Relaxed structures from a DFT study of one impact of a neutral 35 eV Ar atom on fluorinated monoclinic HfO2(-111), with 18.3 F per nm²; incident along the normal, aimed at a point 0.1 Å from the middle of the widest gap between the top atoms, on a line that passes 1.73 Å from F 1.0 Å above the top and 1.85 Å from F 0.3 Å above the top

They can include metastable forms, forms that only their symmetry keeps from distorting, and reference structures, such as a clean host or a free molecule. Many lattices were held, and may come from another functional. Learned potentials proposed many of the starting structures, and made any amorphous part.

A slab after an impact (48 F, 36 Hf and 48 O atoms), relaxed in r2SCAN with the first 45 atoms held:
132
Lattice="11.8704 0 0 -4.9449 11.0328 0 0 0 24.8" pbc="T T F"
F 9.338 1.95 2.002
F 3.736 5.632 2
F -1.868 9.308 2
F 6.496 1.331 2.55
F 0.893 5.012 2.549
F 7.156 8.689 2.55
F 2.478 2.905 2.79
F 8.741 6.584 2.793
F 3.136 10.257 2.793
F -0.059 2.375 2.91
F 6.208 6.051 2.912
F 0.603 9.726 2.913
F 7.902 3.656 3.112
F 2.297 7.333 3.113
F -3.308 11.009 3.113
F 10.588 0.273 3.436
F 4.982 3.952 3.436
F -0.624 7.63 3.437
O 4.238 0.622 3.831
Hf 9.644 2.478 3.787
O -1.368 4.301 3.831
Hf 4.039 6.155 3.787
O 4.898 7.978 3.832
Hf -1.566 9.832 3.787
Hf 6.326 0.195 4.047
Hf 0.721 3.875 4.045
Hf 6.986 7.552 4.046
Hf 3.796 2.488 4.232
Hf -1.809 6.166 4.234
Hf 4.457 9.844 4.234
F 8.348 0.873 4.5
F 2.743 4.551 4.499
F -2.862 8.229 4.502
Hf 0.484 0.349 4.714
Hf 6.749 4.027 4.713
Hf 1.144 7.705 4.713
F 1.806 2.053 4.871
O 5.873 2.157 4.941
F 8.072 5.729 4.874
O 0.267 5.835 4.941
F 2.467 9.407 4.875
O 6.533 9.512 4.942
O -0.677 2.062 5.205
O 5.588 5.74 5.205
O -0.017 9.419 5.206
O 8.5 3.226 5.454
O 2.892 6.906 5.459
O -2.714 10.578 5.463
O 3.809 2.914 6.173
O -1.797 6.591 6.178
O 4.47 10.261 6.178
O 6.596 0.207 6.486
O 0.994 3.882 6.482
O 7.265 7.546 6.487
O 0.21 0.249 6.823
O 6.48 3.93 6.823
O 0.867 7.609 6.823
Hf 5.484 1.981 7.105
Hf -0.099 5.654 7.089
Hf 6.168 9.326 7.1
O 4.203 0.418 7.281
Hf -0.294 2.311 7.295
O -1.395 4.1 7.286
Hf 5.974 5.988 7.319
O 4.875 7.777 7.281
Hf 0.368 9.672 7.317
O 9.622 1.679 7.525
Hf 8.533 3.475 7.504
O 4.029 5.364 7.526
Hf 2.926 7.156 7.519
Hf -2.68 10.812 7.525
O -1.575 9.027 7.551
Hf 8.347 0.114 7.719
Hf 2.749 3.812 7.729
Hf -2.874 7.469 7.738
O 1.765 1.85 7.987
O 8.028 5.518 8.033
O 2.415 9.212 8.001
O 1.642 5.594 8.34
O -3.966 9.244 8.346
O 7.236 1.903 8.35
O -1.182 6.533 8.644
O 4.414 2.858 8.656
O 5.109 10.217 8.659
O -0.284 2.528 9.35
O 6.01 6.233 9.383
O 0.417 9.97 9.38
O 2.625 0.028 9.636
O 8.894 3.668 9.61
O 3.317 7.428 9.599
O 2.335 3.635 9.872
O -3.238 7.28 9.914
F 0.8 7.443 9.934
O 3.046 10.98 9.871
F 0.179 0.041 10.016
F 6.373 3.726 10.019
Hf 1.478 1.761 10.076
Hf 2.147 9.119 10.128
Hf 7.731 5.401 10.157
F -0.1 4.888 10.311
F 5.488 1.311 10.433
F 6.187 8.6 10.408
Hf 7.579 1.951 10.631
Hf 4.37 3.323 10.643
Hf -1.176 6.976 10.577
Hf 5.107 10.668 10.607
Hf 1.901 5.627 10.755
Hf -3.652 9.264 10.798
O 9.614 1.516 11.003
O 3.96 5.23 10.96
O -1.568 8.851 10.982
Hf -1.395 3.329 11.058
Hf 4.846 7.024 11.07
Hf -0.745 10.7 11.096
F 3.196 1.81 11.4
F -2.308 5.467 11.391
F 3.93 9.201 11.409
F 0.369 2.234 11.698
F 6.605 5.903 11.742
F 1.015 9.545 11.735
F 8.125 3.545 11.819
F 2.607 7.21 11.842
F 0.14 6.534 12.011
F -2.887 10.73 11.963
F 6.35 10.301 12.104
F 7.297 0.961 12.221
F 5.426 3.114 12.231
F 1.78 4.521 12.285
F 8.054 8.185 12.339
F 4.455 0.103 12.912
F -1.251 3.685 12.904
F 5.026 7.423 12.905
